Relaxed crystal structures

Sr3La4O9 (Cc), relaxed in r2SCAN:
{"group": "Cc", "cell": {"a": 11.781, "b": 7.293, "c": 13.427, "beta": 115.21}, "sites": [["Sr", "4a", 0, 0.0652, 0], ["Sr", "4a", 0.0964, 0.1603, 0.276], ["Sr", "4a", 0.1809, 0.4188, 0.9453], ["La", "4a", 0.0961, 0.3593, 0.6592], ["La", "4a", 0.3056, 0.1249, 0.5674], ["La", "4a", 0.3541, 0.3124, 0.225], ["La", "4a", 0.376, 0.1292, 0.863], ["O", "4a", 0.0643, 0.1377, 0.847], ["O", "4a", 0.0927, 0.2656, 0.4725], ["O", "4a", 0.1281, 0.3467, 0.1071], ["O", "4a", 0.1983, 0.0576, 0.682], ["O", "4a", 0.2924, 0.4299, 0.8196], ["O", "4a", 0.3316, 0.1756, 0.3971], ["O", "4a", 0.3696, 0.1863, 0.0443], ["O", "4a", 0.3823, 0.4195, 0.622], ["O", "4a", 0.481, 0.0244, 0.7516]]}

La4Mg3O9 (Cc), relaxed in r2SCAN:
{"group": "Cc", "cell": {"a": 12.245, "b": 6.265, "c": 12.552, "beta": 107.78}, "sites": [["Mg", "4a", 0, 0.0439, 0], ["Mg", "4a", -0.0177, 0.1159, 0.2657], ["Mg", "4a", 0.0014, 0.4329, 0.8716], ["La", "4a", 0.0001, 0.3834, 0.6189], ["La", "4a", 0.2235, 0.2654, 0.483], ["La", "4a", 0.2467, 0.2139, 0.1742], ["La", "4a", 0.2731, 0.2265, 0.8399], ["O", "4a", 0.1554, -0.0825, 0.8101], ["O", "4a", -0.005, 0.2544, 0.428], ["O", "4a", 0.0782, 0.3382, 0.0327], ["O", "4a", 0.1484, 0.1274, 0.6178], ["O", "4a", 0.1314, 0.471, 0.8071], ["O", "4a", 0.4096, 0.3586, 0.3389], ["O", "4a", 0.3053, 0.0707, 0.0119], ["O", "4a", 0.3977, 0.4925, 0.6002], ["O", "4a", 0.3909, 0.068, 0.7339]]}

Ra3La4O9 (Cc), relaxed in r2SCAN:
{"group": "Cc", "cell": {"a": 12.419, "b": 7.558, "c": 13.968, "beta": 114.6}, "sites": [["Ra", "4a", 0, 0.0662, 0], ["Ra", "4a", 0.1127, 0.168, 0.2826], ["Ra", "4a", 0.1793, 0.42, 0.9384], ["La", "4a", 0.1026, 0.356, 0.655], ["La", "4a", 0.3188, 0.1115, 0.5809], ["La", "4a", 0.3595, 0.3376, 0.2151], ["La", "4a", 0.382, 0.1295, 0.8627], ["O", "4a", 0.0535, 0.1423, 0.8293], ["O", "4a", 0.0899, 0.2711, 0.4792], ["O", "4a", 0.1437, 0.3588, 0.117], ["O", "4a", 0.2117, 0.0776, 0.6881], ["O", "4a", 0.3004, 0.4265, 0.8132], ["O", "4a", 0.3457, 0.1499, 0.4138], ["O", "4a", 0.3811, 0.1915, 0.0514], ["O", "4a", 0.3784, 0.4056, 0.6236], ["O", "4a", 0.4737, 0.0271, 0.7464]]}

Ca3La4O9 (Cc), relaxed in r2SCAN:
{"group": "Cc", "cell": {"a": 11.283, "b": 7.175, "c": 13.104, "beta": 115.57}, "sites": [["Ca", "4a", 0, 0.122, 0], ["Ca", "4a", 0.0604, 0.1155, 0.2986], ["Ca", "4a", 0.1984, 0.4087, 0.928], ["La", "4a", 0.0214, 0.2797, 0.6514], ["La", "4a", 0.2794, 0.1685, 0.5807], ["La", "4a", 0.2626, 0.3573, 0.2118], ["La", "4a", 0.385, 0.0555, 0.8709], ["O", "4a", 0.0004, 0.1977, 0.8224], ["O", "4a", 0.0423, 0.1805, 0.4695], ["O", "4a", 0.0768, 0.4302, 0.0384], ["O", "4a", 0.1776, -0.0367, 0.6876], ["O", "4a", 0.252, 0.3401, 0.774], ["O", "4a", 0.2797, 0.256, 0.401], ["O", "4a", 0.3043, 0.1312, 0.0129], ["O", "4a", 0.3814, 0.4818, 0.6094], ["O", "4a", 0.4882, 0.0852, 0.7421]]}

Ba3La4O9 (Cc), relaxed in r2SCAN:
{"group": "Cc", "cell": {"a": 12.178, "b": 7.443, "c": 13.761, "beta": 114.73}, "sites": [["Ba", "4a", 0, 0.0631, 0], ["Ba", "4a", 0.1044, 0.1656, 0.2791], ["Ba", "4a", 0.1797, 0.4206, 0.9403], ["La", "4a", 0.0997, 0.3587, 0.6561], ["La", "4a", 0.3122, 0.119, 0.5734], ["La", "4a", 0.3566, 0.3234, 0.2197], ["La", "4a", 0.3791, 0.1287, 0.8612], ["O", "4a", 0.0563, 0.1412, 0.8347], ["O", "4a", 0.0926, 0.2671, 0.476], ["O", "4a", 0.1377, 0.3526, 0.113], ["O", "4a", 0.2072, 0.071, 0.6852], ["O", "4a", 0.2957, 0.4275, 0.813], ["O", "4a", 0.3404, 0.163, 0.4035], ["O", "4a", 0.3762, 0.1859, 0.0452], ["O", "4a", 0.3781, 0.4125, 0.6222], ["O", "4a", 0.4746, 0.0236, 0.7454]]}

Ba3Nd4O9 (Cc), relaxed in r2SCAN:
{"group": "Cc", "cell": {"a": 11.96, "b": 7.402, "c": 13.407, "beta": 113.83}, "sites": [["Ba", "4a", 0, 0.0691, 0], ["Ba", "4a", 0.0952, 0.1576, 0.281], ["Ba", "4a", 0.1768, 0.4329, 0.944], ["Nd", "4a", 0.0937, 0.351, 0.6642], ["Nd", "4a", 0.312, 0.1252, 0.5798], ["Nd", "4a", 0.3454, 0.3174, 0.22], ["Nd", "4a", 0.3732, 0.1282, 0.8663], ["O", "4a", 0.0537, 0.1646, 0.821], ["O", "4a", 0.0852, 0.2622, 0.4818], ["O", "4a", 0.1289, 0.3576, 0.117], ["O", "4a", 0.2051, 0.0675, 0.6875], ["O", "4a", 0.2967, 0.4249, 0.8151], ["O", "4a", 0.3327, 0.1675, 0.4022], ["O", "4a", 0.3692, 0.179, 0.0522], ["O", "4a", 0.3725, 0.4208, 0.6207], ["O", "4a", 0.4685, 0.0345, 0.7502]]}
